Relaxed structures from a DFT study of interstitial B at the 90° Shockley partial in Si (Fd-3m)

They can include metastable forms and reference structures, such as a clean host or a free molecule. Learned potentials proposed many of the starting structures, and made any amorphous part.

The defect in the dipole's cell (BSi576, charge -1), relaxed in r2SCAN:
577
Lattice="18.8602 -18.9094 0.0129 21.0645 18.9094 -0.0214 0 0 15.3992" pbc="T T T"
Si 19.644 -16.15 0.016
Si 21.83 -15.345 0.018
Si 15.061 -13.017 0.012
Si 21.741 -12.987 0.013
Si 17.284 -12.214 0.015
Si 23.925 -12.154 0.012
Si 10.546 -9.881 0.015
Si 17.259 -9.847 0.011
Si 23.905 -9.81 0.008
Si 19.485 -9.057 0.011
Si 19.52 -6.696 0.011
Si 26.141 -6.681 0.002
Si 8.26 -5.888 0.007
Si 15.068 -5.903 0.005
Si 21.748 -5.902 0.009
Si 28.354 -5.906 0.024
Si 28.42 -3.556 0.044
Si 15.168 -3.536 0.004
Si 21.856 -3.545 0.01
Si 3.684 -2.758 0.017
Si 17.442 -2.761 0.005
Si 24.089 -2.749 0.003
Si 17.735 -0.411 0.013
Si 1.1 0.398 0.026
Si 19.972 0.395 -0.002
Si 20.254 2.745 0.008
Si 26.982 2.707 0
Si 33.995 2.664 0.006
Si 7.339 2.793 0
Si 13.74 2.893 0.016
Si 22.503 3.542 0.01
Si 36.205 3.525 0
Si 15.95 3.602 0.006
Si 29.351 5.81 0.022
Si 16.014 5.937 0.006
Si 22.615 5.901 0.005
Si 31.601 6.623 -0.002
Si 18.224 6.71 0.001
Si 24.86 6.676 0.009
Si 24.892 9.043 0.003
Si 18.248 9.056 0
Si 13.849 9.833 0.016
Si 20.456 9.85 -0.004
Si 27.129 9.82 0.008
Si 13.827 12.167 0.041
Si 20.424 12.205 -0.009
Si 27.105 12.198 -0.003
Si 22.633 12.994 -0.008
Si 22.541 15.353 -0.012
Si 18.11 16.135 -0.017
Si 3.36 -0.397 0.079
Si 7.63 0.429 0.07
Si 29.305 3.411 0.054
Si 30.633 -2.816 0.175
Si 13.343 0.611 0.263
Si 31.214 -0.629 0.929
Si 11.131 0.617 1.256
Si 33.428 -0.624 1.746
Si 11.72 -3.429 1.805
Si 10.575 2.869 1.76
Si 16.322 -16.154 1.933
Si 18.522 -15.349 1.94
Si 18.422 -12.993 1.936
Si 25.025 -12.956 1.922
Si 13.892 -12.267 1.936
Si 20.629 -12.199 1.935
Si 13.891 -9.873 1.928
Si 20.598 -9.843 1.932
Si 27.189 -9.813 1.906
Si 16.131 -9.069 1.938
Si 29.406 -9.089 1.924
Si 9.43 -9.049 1.94
Si 22.806 -9.04 1.934
Si 29.406 -6.769 1.932
Si 16.166 -6.692 1.941
Si 22.836 -6.69 1.933
Si 9.435 -6.643 1.928
Si 18.413 -5.911 1.938
Si 25.051 -5.905 1.926
Si 11.687 -5.83 1.868
Si 25.139 -3.554 1.932
Si 4.838 -3.536 1.945
Si 18.518 -3.547 1.942
Si 33.781 -2.924 1.942
Si 20.768 -2.753 1.933
Si 14.056 -2.705 1.908
Si 21.011 -0.398 1.935
Si 27.575 -0.424 1.911
Si 23.265 0.399 1.905
Si 37.717 0.396 1.888
Si 23.601 2.746 1.933
Si 4.077 2.761 1.933
Si 16.962 2.75 1.935
Si 32.725 3.363 1.926
Si 19.187 3.545 1.934
Si 25.892 3.508 1.941
Si 6.227 3.611 1.905
Si 12.709 3.731 1.92
Si 32.716 5.782 1.92
Si 19.294 5.9 1.928
Si 25.976 5.878 1.934
Si 12.733 6.039 1.927
Si 14.949 6.737 1.929
Si 21.518 6.698 1.928
Si 8.342 6.773 1.861
Si 28.264 9.026 1.935
Si 14.955 9.064 1.934
Si 21.555 9.057 1.924
Si 17.155 9.846 1.924
Si 23.78 9.847 1.924
Si 17.122 12.189 1.918
Si 23.757 12.211 1.921
Si 19.314 12.988 1.917
Si 25.981 13.007 1.922
Si 19.219 15.338 1.907
Si 21.404 16.143 1.91
Si 21.089 18.502 1.911
Si 31.604 -6.019 2.015
Si 27.354 -2.781 1.96
Si 7.061 -2.707 1.955
Si 14.523 -0.376 2.008
Si 4.485 0.415 2.001
Si 16.74 0.396 1.96
Si 30.365 2.642 2.04
Si 28.244 6.627 1.957
Si 31.598 -3.698 2.087
Si 6.796 -0.34 2.106
Si 29.756 0.352 2.389
Si 11.232 -0.343 3.463
Si 34.36 0.344 3.697
Si 9.466 3.686 3.695
Si 26.089 -9.066 3.839
Si 12.776 -9.038 3.845
Si 12.792 -6.638 3.824
Si 10.66 -2.651 3.753
Si 24.282 -0.401 3.843
Si 36.635 -0.416 3.789
Si 1.102 0.401 3.842
Si 26.506 0.365 3.817
Si 33.998 2.698 3.823
Si 13.681 2.783 3.828
Si 36.217 3.53 3.831
Si 9.449 6.011 3.763
Si 11.642 6.774 3.85
Si 18.239 9.037 3.847
Si 24.906 9.067 3.848
Si 20.447 9.838 3.849
Si 20.417 12.193 3.843
Si 27.146 12.253 3.844
Si 22.623 12.986 3.843
Si 22.525 15.343 3.837
Si 18.13 16.139 3.838
Si 19.646 -16.149 3.866
Si 21.831 -15.343 3.868
Si 15.068 -13.014 3.856
Si 21.733 -12.993 3.861
Si 17.29 -12.216 3.86
Si 23.925 -12.193 3.857
Si 10.547 -9.877 3.861
Si 17.264 -9.851 3.858
Si 23.89 -9.849 3.855
Si 19.488 -9.062 3.858
Si 19.522 -6.702 3.858
Si 26.094 -6.739 3.85
Si 28.309 -6.036 3.852
Si 15.054 -5.875 3.864
Si 21.746 -5.904 3.857
Si 8.324 -5.807 3.862
Si 28.329 -3.729 3.863
Si 34.846 -3.633 3.883
Si 15.126 -3.498 3.87
Si 21.847 -3.549 3.856
Si 8.312 -3.391 3.853
Si 3.661 -2.767 3.861
Si 24.073 -2.757 3.854
Si 17.418 -2.747 3.869
Si 3.336 -0.406 3.867
Si 17.701 -0.396 3.928
Si 13.428 0.424 3.901
Si 19.962 0.398 3.885
Si 20.258 2.749 3.86
Si 26.976 2.699 3.89
Si 7.294 2.894 3.857
Si 15.899 3.548 3.855
Si 22.506 3.547 3.855
Si 29.349 5.827 3.914
Si 15.993 5.899 3.853
Si 22.62 5.91 3.852
Si 31.606 6.628 3.852
Si 18.207 6.687 3.852
Si 24.865 6.694 3.852
Si 11.64 9.093 3.855
Si 13.863 9.803 3.87
Si 27.147 9.862 3.851
Si 13.855 12.122 3.895
Si 16.035 12.94 3.862
Si 30.467 -2.874 4.007
Si 29.314 3.433 3.981
Si 7.705 0.604 4.123
Si 29.869 -0.632 4.54
Si 9.907 0.608 5.125
Si 27.678 -0.614 5.575
Si 10.443 2.853 5.628
Si 11.71 -3.438 5.739
Si 33.473 -0.434 5.678
Si 37.722 0.395 5.721
Si 8.355 6.75 5.714
Si 16.303 -16.158 5.786
Si 18.509 -15.359 5.791
Si 18.414 -13 5.789
Si 25.021 -12.943 5.796
Si 13.942 -12.211 5.781
Si 20.622 -12.209 5.788
Si 20.588 -9.853 5.787
Si 13.916 -9.836 5.769
Si 27.194 -9.826 5.759
Si 9.429 -9.051 5.787
Si 16.151 -9.052 5.781
Si 22.795 -9.059 5.781
Si 29.401 -9.065 5.791
Si 16.181 -6.685 5.779
Si 22.817 -6.714 5.784
Si 29.401 -6.744 5.797
Si 9.434 -6.65 5.784
Si 31.612 -6.02 5.819
Si 18.426 -5.908 5.783
Si 25.027 -5.943 5.777
Si 11.682 -5.836 5.763
Si 4.821 -3.552 5.78
Si 25.085 -3.608 5.783
Si 18.531 -3.55 5.782
Si 27.294 -2.901 5.771
Si 20.779 -2.752 5.783
Si 33.715 -2.803 5.767
Si 7.03 -2.71 5.77
Si 14.018 -2.699 5.82
Si 21.043 -0.401 5.793
Si 4.318 0.407 5.82
Si 23.273 0.406 5.778
Si 16.947 2.748 5.787
Si 4.077 2.772 5.782
Si 23.587 2.755 5.784
Si 19.18 3.539 5.782
Si 25.861 3.53 5.787
Si 32.864 3.504 5.779
Si 6.233 3.631 5.8
Si 12.655 3.585 5.755
Si 12.7 5.931 5.763
Si 19.29 5.898 5.779
Si 25.965 5.897 5.781
Si 32.786 5.877 5.771
Si 14.918 6.682 5.779
Si 21.517 6.691 5.778
Si 28.219 6.675 5.802
Si 14.945 9.016 5.787
Si 21.553 9.051 5.775
Si 28.254 9.055 5.783
Si 17.149 9.809 5.776
Si 23.778 9.838 5.775
Si 17.132 12.149 5.774
Si 23.75 12.202 5.769
Si 19.315 12.984 5.769
Si 25.973 12.992 5.77
Si 19.233 15.341 5.765
Si 21.417 16.146 5.767
Si 21.12 18.51 5.752
Si 31.591 -3.701 5.86
Si 6.527 -0.375 5.881
Si 16.578 0.405 5.854
Si 30.638 2.682 5.87
Si 14.258 -0.336 5.95
Si 31.293 0.378 6.033
Si 9.813 -0.374 7.31
Si 10.409 -2.683 7.596
Si 24.414 -0.404 7.644
Si 26.72 0.336 7.565
Si 34.501 0.35 7.617
Si 9.461 3.678 7.588
Si 9.439 6.001 7.642
Si 19.641 -16.151 7.719
Si 21.828 -15.348 7.72
Si 15.07 -13.005 7.713
Si 21.738 -12.991 7.714
Si 17.291 -12.207 7.716
Si 23.922 -12.159 7.713
Si 10.549 -9.87 7.713
Si 17.262 -9.842 7.713
Si 23.9 -9.818 7.709
Si 12.785 -9.058 7.697
Si 19.488 -9.054 7.712
Si 26.107 -9.035 7.686
Si 12.815 -6.672 7.675
Si 19.521 -6.694 7.713
Si 26.13 -6.696 7.7
Si 8.261 -5.887 7.709
Si 15.071 -5.9 7.706
Si 21.748 -5.901 7.711
Si 28.344 -5.935 7.719
Si 28.393 -3.593 7.72
Si 34.821 -3.627 7.673
Si 8.187 -3.513 7.698
Si 15.169 -3.533 7.706
Si 21.853 -3.543 7.713
Si 3.685 -2.758 7.721
Si 17.444 -2.759 7.709
Si 24.085 -2.75 7.706
Si 17.736 -0.409 7.719
Si 36.72 -0.412 7.666
Si 1.093 0.397 7.737
Si 19.975 0.396 7.707
Si 20.253 2.746 7.71
Si 27.012 2.696 7.668
Si 34.016 2.691 7.705
Si 7.337 2.792 7.701
Si 13.739 2.894 7.718
Si 29.323 3.444 7.721
Si 22.502 3.543 7.711
Si 36.223 3.539 7.702
Si 15.948 3.603 7.71
Si 29.355 5.834 7.702
Si 16.013 5.938 7.711
Si 22.614 5.902 7.707
Si 31.608 6.638 7.693
Si 11.643 6.746 7.684
Si 18.224 6.708 7.706
Si 24.858 6.68 7.709
Si 24.891 9.046 7.704
Si 11.642 9.069 7.692
Si 18.249 9.054 7.706
Si 13.859 9.802 7.708
Si 20.456 9.85 7.7
Si 27.128 9.825 7.715
Si 13.845 12.125 7.722
Si 20.425 12.205 7.698
Si 27.104 12.201 7.701
Si 16.027 12.943 7.681
Si 22.633 12.996 7.697
Si 22.542 15.354 7.695
Si 18.117 16.134 7.68
Si 30.615 -2.889 7.809
Si 3.356 -0.398 7.784
Si 7.628 0.428 7.77
Si 13.342 0.612 7.965
Si 31.154 -0.623 8.136
Si 11.13 0.617 8.957
Si 33.275 -0.6 9.373
Si 11.72 -3.43 9.506
Si 10.574 2.869 9.461
Si 16.319 -16.155 9.642
Si 18.519 -15.349 9.645
Si 18.421 -12.992 9.639
Si 25.024 -12.956 9.624
Si 13.893 -12.266 9.636
Si 20.628 -12.198 9.638
Si 13.893 -9.872 9.629
Si 20.6 -9.842 9.634
Si 27.186 -9.814 9.609
Si 9.431 -9.051 9.642
Si 16.132 -9.068 9.64
Si 29.4 -9.083 9.63
Si 22.808 -9.037 9.636
Si 29.399 -6.762 9.639
Si 16.169 -6.691 9.642
Si 22.842 -6.687 9.634
Si 9.435 -6.645 9.629
Si 18.416 -5.909 9.64
Si 25.057 -5.899 9.627
Si 11.687 -5.83 9.569
Si 4.838 -3.536 9.65
Si 18.523 -3.545 9.645
Si 25.153 -3.548 9.629
Si 33.755 -2.885 9.606
Si 20.776 -2.751 9.639
Si 27.372 -2.776 9.645
Si 14.056 -2.705 9.61
Si 21.047 -0.399 9.628
Si 27.598 -0.424 9.579
Si 23.32 0.39 9.588
Si 37.703 0.395 9.62
Si 23.615 2.741 9.623
Si 4.075 2.761 9.635
Si 16.962 2.752 9.639
Si 32.725 3.374 9.615
Si 19.188 3.544 9.637
Si 25.907 3.493 9.617
Si 6.225 3.611 9.606
Si 12.708 3.732 9.622
Si 32.717 5.787 9.614
Si 19.295 5.899 9.631
Si 25.985 5.867 9.621
Si 12.732 6.04 9.631
Si 14.948 6.74 9.636
Si 21.519 6.697 9.63
Si 8.34 6.773 9.563
Si 28.267 9.017 9.637
Si 14.953 9.068 9.644
Si 21.555 9.056 9.627
Si 17.152 9.85 9.627
Si 23.78 9.846 9.627
Si 17.117 12.193 9.624
Si 23.757 12.21 9.624
Si 19.309 12.992 9.621
Si 25.981 13.006 9.627
Si 19.211 15.343 9.615
Si 21.398 16.144 9.615
Si 21.078 18.503 9.626
Si 31.613 -6.066 9.675
Si 31.62 -3.765 9.712
Si 7.061 -2.707 9.657
Si 14.524 -0.376 9.71
Si 29.794 0.339 9.664
Si 4.484 0.415 9.703
Si 16.74 0.398 9.664
Si 30.377 2.639 9.676
Si 28.252 6.614 9.656
Si 6.796 -0.34 9.808
Si 11.231 -0.344 11.163
Si 34.21 0.313 11.387
Si 9.466 3.688 11.396
Si 12.773 -9.044 11.546
Si 26.101 -9.041 11.54
Si 12.791 -6.642 11.524
Si 10.66 -2.652 11.454
Si 24.333 -0.401 11.539
Si 36.553 -0.403 11.499
Si 1.101 0.403 11.547
Si 26.568 0.369 11.521
Si 33.958 2.681 11.521
Si 13.681 2.782 11.528
Si 22.518 3.539 11.549
Si 36.19 3.508 11.536
Si 22.626 5.903 11.549
Si 9.449 6.013 11.464
Si 31.602 6.614 11.549
Si 24.874 6.681 11.546
Si 18.236 9.038 11.548
Si 24.91 9.057 11.546
Si 20.413 12.195 11.545
Si 27.148 12.245 11.545
Si 22.621 12.986 11.545
Si 22.521 15.342 11.539
Si 18.105 16.158 11.535
Si 19.646 -16.146 11.569
Si 21.832 -15.339 11.57
Si 15.056 -13.032 11.557
Si 21.738 -12.986 11.563
Si 17.28 -12.223 11.562
Si 23.93 -12.182 11.558
Si 10.545 -9.888 11.561
Si 17.261 -9.857 11.559
Si 23.902 -9.835 11.557
Si 19.487 -9.063 11.559
Si 19.527 -6.702 11.559
Si 26.122 -6.705 11.552
Si 28.331 -5.958 11.558
Si 15.053 -5.877 11.564
Si 21.752 -5.901 11.559
Si 8.324 -5.81 11.563
Si 28.401 -3.628 11.561
Si 34.813 -3.599 11.566
Si 15.127 -3.499 11.571
Si 21.865 -3.546 11.559
Si 8.312 -3.393 11.554
Si 30.59 -2.864 11.611
Si 3.657 -2.767 11.563
Si 24.097 -2.751 11.557
Si 17.42 -2.748 11.569
Si 30.753 -0.548 11.559
Si 3.334 -0.406 11.57
Si 17.714 -0.397 11.624
Si 13.427 0.424 11.601
Si 19.982 0.394 11.578
Si 20.267 2.746 11.558
Si 26.977 2.699 11.575
Si 7.294 2.895 11.557
Si 15.898 3.552 11.558
Si 29.359 5.78 11.605
Si 15.991 5.904 11.558
Si 18.206 6.688 11.553
Si 11.641 6.78 11.552
Si 11.638 9.101 11.558
Si 13.857 9.825 11.577
Si 20.445 9.839 11.55
Si 27.152 9.852 11.553
Si 13.839 12.149 11.603
Si 16.018 12.966 11.554
Si 29.321 3.367 11.664
Si 7.707 0.605 11.822
Si 9.908 0.609 12.825
B 29.619 -0.284 13.143
Si 10.444 2.854 13.327
Si 11.71 -3.441 13.438
Si 27.681 -0.47 13.396
Si 33.252 -0.455 13.368
Si 37.702 0.389 13.409
Si 8.356 6.758 13.413
Si 21.107 18.511 13.449
Si 16.295 -16.164 13.485
Si 18.503 -15.36 13.492
Si 18.413 -13 13.489
Si 25.024 -12.939 13.495
Si 13.922 -12.235 13.481
Si 20.623 -12.203 13.488
Si 13.907 -9.853 13.469
Si 20.595 -9.846 13.486
Si 27.197 -9.817 13.459
Si 9.429 -9.06 13.487
Si 16.143 -9.061 13.481
Si 22.805 -9.043 13.48
Si 29.399 -9.047 13.489
Si 9.434 -6.656 13.484
Si 16.178 -6.692 13.478
Si 22.839 -6.692 13.483
Si 29.397 -6.722 13.497
Si 31.595 -5.971 13.535
Si 18.424 -5.912 13.481
Si 25.054 -5.904 13.477
Si 11.68 -5.84 13.462
Si 4.821 -3.554 13.477
Si 18.533 -3.552 13.48
Si 25.152 -3.56 13.484
Si 20.784 -2.754 13.481
Si 27.372 -2.806 13.484
Si 33.703 -2.788 13.471
Si 7.03 -2.711 13.469
Si 14.016 -2.7 13.518
Si 21.058 -0.403 13.489
Si 4.323 0.409 13.518
Si 16.582 0.403 13.547
Si 23.295 0.401 13.474
Si 16.95 2.746 13.484
Si 4.08 2.774 13.481
Si 23.593 2.751 13.483
Si 19.184 3.537 13.478
Si 25.867 3.524 13.485
Si 32.822 3.456 13.479
Si 6.235 3.634 13.5
Si 12.656 3.587 13.454
Si 32.762 5.84 13.471
Si 12.701 5.932 13.461
Si 19.293 5.896 13.476
Si 25.969 5.888 13.481
Si 28.231 6.642 13.499
Si 14.914 6.696 13.482
Si 21.521 6.688 13.474
Si 14.937 9.035 13.494
Si 21.555 9.048 13.472
Si 28.259 9.032 13.481
Si 17.144 9.819 13.472
Si 23.781 9.833 13.471
Si 17.12 12.161 13.464
Si 23.752 12.197 13.466
Si 19.306 12.99 13.466
Si 25.974 12.99 13.467
Si 19.215 15.347 13.457
Si 21.404 16.147 13.464
Si 31.576 -3.643 13.579
Si 6.53 -0.375 13.579
Si 14.26 -0.337 13.647
Si 30.59 2.604 13.605
Si 31.128 0.303 14.196
Si 9.813 -0.374 15.008
Si 10.409 -2.684 15.295
Si 36.693 -0.414 15.347
Si 34.456 0.32 15.266
Si 26.637 0.364 15.332
Si 9.463 3.68 15.286
Si 9.441 6.004 15.339
Si 12.781 -9.064 15.395
Si 26.112 -9.023 15.384
Si 12.813 -6.677 15.373
Si 34.814 -3.629 15.373
Si 8.187 -3.514 15.396
Si 24.368 -0.399 15.389
Si 11.644 6.748 15.379
Si 11.643 9.072 15.385
Si 16.023 12.945 15.379
